Relaxed structures from a DFT study of one Pd atom on free-standing monolayer h-BN with a 21.8° tilt boundary of pentagons and heptagons, with N-N bonds

They can include metastable forms and reference structures, such as a clean host or a free molecule. Learned potentials proposed many of the starting structures, and made any amorphous part.

A slab (48 B and 48 N atoms), relaxed in r2SCAN+rVV10:
96
Lattice="13.253 0 0 0 19.338 0 0 0 14" pbc="T T F"
N 2.93 0.006 5.937
N 9.557 0.006 5.933
B 3.794 18.236 6.044
B 10.42 18.236 6.04
N 5.166 0.718 6.128
N 11.793 0.718 6.125
B 3.793 1.11 6.088
B 10.42 1.11 6.085
N 5.166 18.627 6.1
N 11.793 18.627 6.097
B 1.536 0.003 6.196
B 8.162 0.003 6.194
N 9.928 16.943 6.248
N 3.301 2.394 6.341
N 9.928 2.394 6.34
N 3.301 16.943 6.251
B 6.184 17.656 6.314
B 12.81 17.655 6.313
N 0.967 17.977 6.327
N 7.594 17.977 6.327
N 0.967 1.361 6.375
N 7.594 1.361 6.375
B 6.184 1.682 6.372
B 12.81 1.682 6.371
B 1.876 16.816 6.402
B 8.502 16.816 6.401
B 1.876 2.519 6.487
B 8.502 2.519 6.486
B 4.277 15.931 6.519
B 10.903 15.931 6.518
N 5.689 16.277 6.491
N 12.316 16.277 6.49
N 5.689 3.055 6.588
N 12.316 3.055 6.586
B 4.277 3.401 6.625
B 10.903 3.401 6.623
B 6.621 15.203 6.732
B 13.247 15.203 6.731
N 1.406 15.479 6.673
N 8.033 15.479 6.674
N 1.406 3.851 6.783
N 8.033 3.851 6.783
B 6.621 4.127 6.84
B 13.247 4.128 6.839
N 3.795 14.614 6.837
N 10.422 14.614 6.838
B 2.359 14.412 6.908
B 8.986 14.413 6.91
N 3.796 4.714 6.956
N 10.422 4.715 6.954
B 2.36 4.917 7.025
B 8.986 4.917 7.024
N 6.152 13.862 7.022
N 12.778 13.862 7.021
N 6.152 5.468 7.133
N 12.778 5.468 7.132
B 4.746 13.551 7.085
B 11.373 13.552 7.085
B 4.746 5.779 7.193
B 11.373 5.779 7.191
B 0.459 12.809 7.313
B 7.086 12.809 7.315
N 1.88 13.106 7.264
N 8.507 13.106 7.265
N 1.88 6.226 7.373
N 8.507 6.226 7.373
B 0.459 6.524 7.411
B 7.086 6.524 7.412
N 4.282 12.215 7.396
N 10.909 12.216 7.396
N 4.282 7.119 7.481
N 10.909 7.12 7.48
B 2.855 7.252 7.647
B 9.481 7.252 7.646
B 5.192 8.264 7.648
B 11.819 8.264 7.647
B 5.192 11.076 7.598
B 11.818 11.076 7.598
N 6.602 11.461 7.625
N 13.228 11.461 7.624
B 2.855 12.087 7.561
B 9.481 12.087 7.562
N 6.602 7.879 7.69
N 13.228 7.88 7.689
N 4.643 9.672 7.757
N 11.269 9.672 7.756
B 0.972 8.846 7.996
B 7.598 8.846 7.997
B 3.202 9.675 7.984
B 9.829 9.675 7.984
B 0.971 10.505 7.963
B 7.598 10.505 7.964
N 2.37 10.851 8.017
N 8.996 10.851 8.017
N 2.37 8.501 8.066
N 8.997 8.5 8.067
